Relaxed structures from a DFT study of Nb on Zr's site at the I2 stacking fault on (0001) in Zr (P63/mmc)

They can include metastable forms and reference structures, such as a clean host or a free molecule. Learned potentials proposed many of the starting structures, and made any amorphous part.

A guest at one site (NbZr119), relaxed in r2SCAN:
120
Lattice="9.7341 -5.62 0 0 11.24 0 -1.6224 -0.9367 25.819" pbc="T T T"
Zr 6.495 -3.753 2.56
Zr 1.629 -0.942 2.562
Zr 4.866 -0.928 2.563
Zr 8.103 -0.943 2.564
Zr -0.002 1.882 2.562
Zr 3.234 1.867 2.561
Zr 6.495 1.869 2.563
Zr 1.629 4.678 2.563
Zr 4.866 4.691 2.563
Zr 8.103 4.678 2.562
Zr -0.002 7.501 2.56
Zr 3.235 7.489 2.564
Zr 4.866 -2.812 5.123
Zr 8.113 -2.815 5.145
Zr -0.001 -0.001 5.134
Zr 3.238 -0.006 5.146
Zr 6.488 -0.001 5.147
Zr 1.614 2.807 5.146
Zr 4.861 2.807 5.123
Zr 8.108 2.814 5.145
Zr -0.002 5.62 5.123
Zr 3.243 5.619 5.147
Zr 6.491 5.614 5.145
Zr 1.619 8.434 5.145
Zr 6.46 -3.739 7.716
Zr 4.851 -0.951 7.726
Zr 8.122 -0.945 7.725
Zr 3.258 1.881 7.716
Zr 6.478 1.886 7.725
Zr 1.602 4.677 7.726
Zr 4.872 4.667 7.725
Zr -0.008 7.464 7.716
Zr 3.243 7.506 7.725
Zr 1.568 -0.913 7.754
Zr -0.006 1.814 7.754
Zr 8.155 4.709 7.753
Zr 4.864 -2.815 10.317
Zr 8.119 -2.839 10.296
Nb -0.008 -0.005 10.32
Zr 3.207 -0.007 10.297
Zr 6.484 -0.003 10.298
Zr 1.597 2.781 10.297
Zr 4.852 2.802 10.317
Zr 8.117 2.833 10.295
Zr -0.006 5.62 10.317
Zr 3.24 5.617 10.298
Zr 6.512 5.613 10.295
Zr 1.601 8.45 10.296
Zr 8.138 -4.69 12.851
Zr 3.257 -1.875 12.897
Zr 6.509 -1.87 12.887
Zr 1.616 0.933 12.855
Zr 4.866 0.931 12.887
Zr 8.117 0.954 12.887
Zr 3.239 3.749 12.887
Zr 6.489 3.746 12.895
Zr 0.005 3.758 12.897
Zr 1.635 6.572 12.887
Zr 4.885 6.553 12.887
Zr 0.007 9.393 12.851
Zr 6.508 -3.747 15.464
Zr 1.626 -0.93 15.466
Zr 4.875 -0.938 15.479
Zr 8.12 -0.928 15.48
Zr 0.008 1.873 15.466
Zr 3.243 1.872 15.466
Zr 6.492 1.877 15.478
Zr 1.625 4.69 15.479
Zr 4.872 4.684 15.478
Zr 8.119 4.687 15.466
Zr 0.009 7.51 15.464
Zr 3.257 7.496 15.48
Zr 8.115 -4.682 18.06
Zr 3.245 -1.87 18.067
Zr 6.491 -1.873 18.063
Zr 1.624 0.938 18.061
Zr 4.87 0.937 18.063
Zr 8.116 0.941 18.063
Zr 0.003 3.745 18.067
Zr 3.246 3.749 18.063
Zr 6.491 3.747 18.067
Zr 1.623 6.558 18.063
Zr 4.873 6.558 18.063
Zr 0.003 9.369 18.06
Zr 6.492 -3.746 20.637
Zr 1.623 -0.935 20.639
Zr 4.868 -0.936 20.641
Zr 8.113 -0.935 20.637
Zr 0.001 1.873 20.639
Zr 3.247 1.874 20.635
Zr 6.491 1.873 20.64
Zr 1.623 4.684 20.641
Zr 4.868 4.685 20.64
Zr 8.113 4.684 20.636
Zr 0.002 7.495 20.637
Zr 3.246 7.494 20.637
Zr 8.111 -4.687 23.22
Zr 3.244 -1.877 23.221
Zr 6.492 -1.872 23.22
Zr 1.625 0.938 23.219
Zr 4.864 0.938 23.221
Zr 8.112 0.933 23.22
Zr -0.003 3.748 23.221
Zr 3.244 3.743 23.221
Zr 6.492 3.748 23.221
Zr 1.624 6.558 23.22
Zr 4.864 6.558 23.22
Zr -0.004 9.368 23.22
Zr 3.245 -3.747 25.805
Zr 6.49 -3.747 25.798
Zr -1.621 -0.936 25.807
Zr 1.623 -0.936 25.798
Zr 4.868 -0.937 25.799
Zr 0 1.873 25.798
Zr 3.244 1.873 25.804
Zr 6.489 1.874 25.798
Zr -1.622 4.683 25.805
Zr 1.623 4.684 25.799
Zr 4.868 4.683 25.798
Zr 0 7.494 25.798

A guest at one site (NbZr119), relaxed in r2SCAN:
120
Lattice="9.7341 -5.62 0 0 11.24 0 -1.6224 -0.9367 25.819" pbc="T T T"
Zr 3.243 1.872 2.549
Zr 6.487 -3.748 2.577
Zr 1.622 -0.939 2.568
Zr 4.865 -0.938 2.568
Zr 8.112 -0.939 2.554
Zr -0.002 1.874 2.568
Zr 6.487 1.875 2.568
Zr 1.62 4.682 2.568
Zr 4.867 4.681 2.568
Zr 8.11 4.682 2.554
Zr -0.002 7.492 2.577
Zr 3.243 7.495 2.554
Zr 4.854 -2.804 5.143
Zr 8.12 -2.806 5.143
Zr -0.022 -0.012 5.128
Zr 6.507 -0.012 5.128
Zr 8.098 2.814 5.142
Zr -0.001 5.606 5.143
Zr 3.243 5.641 5.128
Zr 6.486 5.606 5.142
Zr 1.63 8.435 5.143
Zr 3.242 0.046 5.152
Zr 1.661 2.784 5.152
Zr 4.823 2.784 5.151
Zr 6.482 -3.751 7.714
Zr 1.634 -0.893 7.712
Zr 4.841 -0.893 7.712
Zr 8.1 -0.938 7.724
Zr 0.043 1.862 7.712
Nb 3.236 1.869 7.721
Zr 6.431 1.862 7.712
Zr 1.647 4.64 7.712
Zr 4.828 4.639 7.712
Zr 8.109 4.682 7.724
Zr -0.007 7.489 7.714
Zr 3.238 7.484 7.724
Zr 4.865 -2.797 10.294
Zr 8.117 -2.826 10.294
Zr -0.023 -0.013 10.307
Zr 3.237 0.018 10.276
Zr 6.498 -0.013 10.308
Zr 1.634 2.794 10.276
Zr 4.84 2.794 10.276
Zr 8.091 2.794 10.293
Zr 0.011 5.612 10.294
Zr 3.238 5.634 10.308
Zr 6.465 5.61 10.293
Zr 1.611 8.443 10.294
Zr 8.115 -4.68 12.891
Zr 3.251 -1.863 12.879
Zr 6.498 -1.873 12.893
Zr 1.629 0.94 12.883
Zr 4.875 0.94 12.882
Zr 8.121 0.94 12.892
Zr 0.012 3.747 12.879
Zr 6.49 3.747 12.88
Zr 3.251 3.751 12.882
Zr 1.627 6.563 12.893
Zr 4.874 6.563 12.892
Zr 0.004 9.368 12.891
Zr 6.496 -3.744 15.483
Zr 1.629 -0.933 15.475
Zr 4.873 -0.931 15.475
Zr 8.123 -0.934 15.477
Zr 0.006 1.877 15.475
Zr 3.252 1.878 15.473
Zr 6.495 1.876 15.476
Zr 1.63 4.686 15.475
Zr 4.872 4.687 15.476
Zr 8.116 4.686 15.477
Zr 0.005 7.498 15.483
Zr 3.253 7.502 15.477
Zr 8.115 -4.682 18.068
Zr 3.248 -1.871 18.066
Zr 6.493 -1.871 18.066
Zr 1.626 0.939 18.064
Zr 4.869 0.939 18.067
Zr 8.113 0.937 18.069
Zr 0.004 3.748 18.066
Zr 3.248 3.747 18.067
Zr 6.493 3.748 18.064
Zr 1.626 6.558 18.066
Zr 4.868 6.558 18.069
Zr 0.003 9.369 18.068
Zr 6.491 -3.743 20.643
Zr 1.625 -0.933 20.641
Zr 4.872 -0.936 20.641
Zr 8.112 -0.938 20.643
Zr 0.005 1.873 20.641
Zr 3.244 1.873 20.642
Zr 6.491 1.878 20.641
Zr 1.625 4.688 20.641
Zr 4.872 4.683 20.641
Zr 8.112 4.683 20.642
Zr 0.004 7.493 20.643
Zr 3.244 7.494 20.643
Zr 8.111 -4.683 23.221
Zr 3.246 -1.873 23.22
Zr 6.49 -1.874 23.227
Zr 1.621 0.936 23.228
Zr 4.867 0.937 23.221
Zr 8.111 0.937 23.223
Zr 0.001 3.747 23.22
Zr 3.245 3.747 23.221
Zr 6.49 3.747 23.226
Zr 1.622 6.557 23.227
Zr 4.867 6.556 23.223
Zr 0 9.366 23.221
Zr 6.488 -3.754 25.804
Zr 3.252 -3.743 25.803
Zr -1.615 -0.932 25.8
Zr 1.623 -0.946 25.801
Zr 4.862 -0.932 25.8
Zr -0.008 1.879 25.801
Zr 3.253 1.878 25.8
Zr 6.491 1.867 25.803
Zr -1.616 4.687 25.803
Zr 1.624 4.677 25.8
Zr 4.862 4.688 25.803
Zr -0.007 7.496 25.804

A guest at one site (NbZr119), relaxed in r2SCAN:
120
Lattice="9.7341 -5.62 0 0 11.24 0 -1.6224 -0.9367 25.819" pbc="T T T"
Zr 3.246 0.041 0.003
Zr 1.659 2.79 0.003
Zr 4.833 2.79 0.001
Zr 6.487 -3.748 2.558
Zr 1.63 -0.897 2.557
Zr 4.855 -0.898 2.557
Zr 8.113 -0.939 2.557
Zr 0.038 1.86 2.557
Nb 3.243 1.873 2.55
Zr 6.446 1.86 2.557
Zr 1.65 4.654 2.557
Zr 4.834 4.652 2.557
Zr 8.107 4.681 2.556
Zr -0.002 7.492 2.558
Zr 3.243 7.496 2.557
Zr 4.859 -2.801 5.12
Zr 8.12 -2.813 5.12
Zr -0.02 -0.011 5.131
Zr 3.241 0.04 5.102
Zr 6.502 -0.01 5.131
Zr 1.655 2.787 5.102
Zr 4.828 2.787 5.102
Zr 8.096 2.807 5.12
Zr 0.004 5.609 5.12
Zr 3.242 5.636 5.131
Zr 6.48 5.608 5.12
Zr 1.624 8.438 5.12
Zr 6.482 -3.751 7.701
Zr 1.618 -0.94 7.709
Zr 4.856 -0.94 7.709
Zr 8.104 -0.941 7.715
Zr -0.005 1.872 7.709
Zr 3.237 1.869 7.715
Zr 6.481 1.872 7.709
Zr 1.614 4.676 7.709
Zr 4.862 4.676 7.709
Zr 8.105 4.679 7.716
Zr -0.008 7.489 7.701
Zr 3.237 7.489 7.715
Zr 4.862 -2.814 10.298
Zr 8.104 -2.816 10.298
Zr -0.005 -0.003 10.302
Zr 3.238 -0.007 10.302
Zr 6.481 -0.003 10.302
Zr 1.613 2.807 10.302
Zr 4.863 2.808 10.302
Zr 8.106 2.804 10.299
Zr -0.006 5.617 10.298
Zr 3.238 5.614 10.302
Zr 6.482 5.618 10.299
Zr 1.614 8.426 10.298
Zr 8.118 -4.679 12.891
Zr 3.251 -1.869 12.891
Zr 6.496 -1.87 12.89
Zr 1.629 0.94 12.892
Zr 4.874 0.941 12.892
Zr 8.119 0.941 12.892
Zr 0.007 3.75 12.891
Zr 3.252 3.751 12.892
Zr 6.496 3.75 12.891
Zr 1.628 6.561 12.89
Zr 4.874 6.561 12.892
Zr 0.007 9.37 12.891
Zr 6.496 -3.742 15.481
Zr 1.629 -0.932 15.481
Zr 4.875 -0.934 15.481
Zr 8.117 -0.933 15.481
Zr 0.008 1.877 15.481
Zr 3.25 1.877 15.481
Zr 6.497 1.879 15.482
Zr 1.629 4.689 15.481
Zr 4.876 4.687 15.482
Zr 8.118 4.687 15.48
Zr 0.008 7.497 15.481
Zr 3.251 7.496 15.481
Zr 8.114 -4.682 18.07
Zr 3.248 -1.872 18.07
Zr 6.493 -1.872 18.073
Zr 1.625 0.938 18.075
Zr 4.871 0.938 18.07
Zr 8.115 0.938 18.072
Zr 0.003 3.749 18.07
Zr 3.248 3.749 18.07
Zr 6.492 3.748 18.074
Zr 1.625 6.559 18.073
Zr 4.87 6.559 18.072
Zr 0.002 9.368 18.07
Zr 6.491 -3.75 20.648
Zr 1.624 -0.942 20.644
Zr 4.865 -0.933 20.644
Zr 8.117 -0.933 20.648
Zr -0.004 1.878 20.644
Zr 3.253 1.878 20.644
Zr 6.492 1.87 20.647
Zr 1.624 4.68 20.644
Zr 4.866 4.687 20.647
Zr 8.118 4.687 20.644
Zr -0.002 7.496 20.648
Zr 3.251 7.496 20.648
Zr 8.113 -4.681 23.23
Zr 3.242 -1.873 23.23
Zr 6.49 -1.874 23.221
Zr 1.622 0.937 23.22
Zr 4.866 0.939 23.23
Zr 8.112 0.937 23.238
Zr -0.001 3.744 23.23
Zr 3.246 3.745 23.23
Zr 6.489 3.746 23.221
Zr 1.622 6.557 23.221
Zr 4.867 6.557 23.238
Zr 0.002 9.367 23.23
Zr 3.241 -3.737 25.808
Zr 6.501 -3.747 25.808
Zr 4.883 -0.945 25.796
Zr 6.48 1.873 25.808
Zr -1.615 4.675 25.808
Zr 1.623 4.701 25.796
Zr 4.862 4.675 25.808
Zr 8.098 4.675 25.796
Zr 0.005 7.503 25.808

A guest at one site (NbZr119), relaxed in r2SCAN:
120
Lattice="9.7341 -5.62 0 0 11.24 0 -1.6224 -0.9367 25.819" pbc="T T T"
Zr 1.585 -0.918 2.532
Zr 4.854 -0.937 2.546
Zr 8.114 -0.948 2.546
Zr -0.002 1.832 2.532
Zr 6.493 1.881 2.546
Zr 1.615 4.672 2.546
Zr 4.876 4.683 2.546
Zr 8.144 4.702 2.534
Zr 3.236 7.501 2.546
Zr 6.472 -3.74 2.558
Zr 3.258 1.881 2.558
Zr -0.002 7.475 2.558
Zr 4.864 -2.811 5.13
Zr 8.112 -2.812 5.12
Zr -0.003 -0.002 5.129
Zr 3.24 -0.004 5.119
Zr 6.486 -0.002 5.113
Zr 1.617 2.808 5.119
Zr 4.864 2.808 5.13
Zr 8.107 2.81 5.12
Zr -0.003 5.618 5.13
Zr 3.241 5.618 5.113
Zr 6.487 5.616 5.12
Zr 1.62 8.431 5.12
Zr 6.488 -3.753 7.715
Zr 1.623 -0.945 7.714
Zr 4.861 -0.935 7.711
Zr 8.1 -0.943 7.712
Zr -0.007 1.878 7.714
Zr 3.232 1.866 7.715
Zr 6.488 1.866 7.712
Zr 1.621 4.677 7.711
Zr 4.86 4.685 7.712
Zr 8.097 4.675 7.714
Zr -0.007 7.495 7.715
Zr 3.233 7.486 7.712
Zr 4.859 -2.814 10.3
Zr 8.105 -2.814 10.304
Zr -0.007 -0.004 10.296
Zr 3.238 -0.004 10.304
Zr 6.482 -0.004 10.302
Zr 1.616 2.806 10.304
Zr 4.861 2.806 10.3
Zr 8.105 2.806 10.304
Zr -0.007 5.615 10.3
Zr 3.237 5.616 10.302
Zr 6.483 5.616 10.304
Zr 1.615 8.426 10.304
Zr 8.12 -4.682 12.893
Zr 3.252 -1.87 12.895
Zr 6.496 -1.87 12.895
Zr 1.628 0.94 12.893
Zr 4.873 0.942 12.894
Zr 8.12 0.939 12.893
Zr 3.252 3.749 12.894
Zr 0.006 3.752 12.895
Zr 6.496 3.751 12.894
Zr 1.629 6.561 12.895
Zr 4.873 6.562 12.893
Zr 0.005 9.373 12.893
Zr 6.496 -3.743 15.482
Zr 1.629 -0.932 15.482
Zr 4.874 -0.933 15.484
Zr 8.118 -0.933 15.486
Zr 0.007 1.877 15.482
Zr 3.252 1.877 15.485
Zr 6.496 1.877 15.482
Zr 1.629 4.687 15.484
Zr 4.873 4.688 15.482
Zr 8.119 4.687 15.487
Zr 0.006 7.497 15.482
Zr 3.251 7.497 15.486
Zr 8.115 -4.675 18.072
Zr 3.248 -1.866 18.075
Zr 6.487 -1.874 18.075
Zr 1.621 0.936 18.072
Zr 4.874 0.935 18.075
Zr 8.115 0.943 18.071
Zr 0.008 3.746 18.075
Zr 6.486 3.745 18.072
Zr 3.247 3.754 18.075
Zr 1.621 6.555 18.075
Zr 4.874 6.556 18.071
Zr 0.009 9.365 18.072
Zr 8.114 -0.936 20.641
Zr 3.248 1.875 20.641
Zr 8.114 4.684 20.641
Zr 3.246 7.495 20.641
Zr 6.494 -3.746 20.651
Zr 1.623 -0.937 20.651
Zr 4.869 -0.935 20.659
Zr 0 1.874 20.651
Zr 6.491 1.876 20.651
Zr 1.625 4.684 20.659
Zr 4.87 4.683 20.651
Zr 0.003 7.497 20.651
Zr 8.112 -4.725 23.245
Zr 3.234 -1.873 23.231
Zr 6.494 -1.883 23.231
Zr 1.638 0.946 23.219
Zr 4.873 0.946 23.232
Zr 8.111 0.918 23.219
Zr -0.006 3.737 23.231
Zr 3.256 3.747 23.232
Zr 6.525 3.767 23.244
Zr 1.616 6.566 23.231
Zr 4.851 6.565 23.219
Zr -0.036 9.388 23.245
Zr 6.501 -3.787 25.797
Zr 3.243 -3.745 25.797
Nb -1.622 -0.936 25.799
Zr 1.582 -0.925 25.797
Zr 4.868 -0.936 25.797
Zr -0.01 1.832 25.797
Zr 3.248 1.875 25.797
Zr 6.521 1.905 25.797
Zr -1.622 4.681 25.797
Zr 1.623 4.684 25.797
Zr 4.91 4.695 25.797
Zr -0.029 7.523 25.797
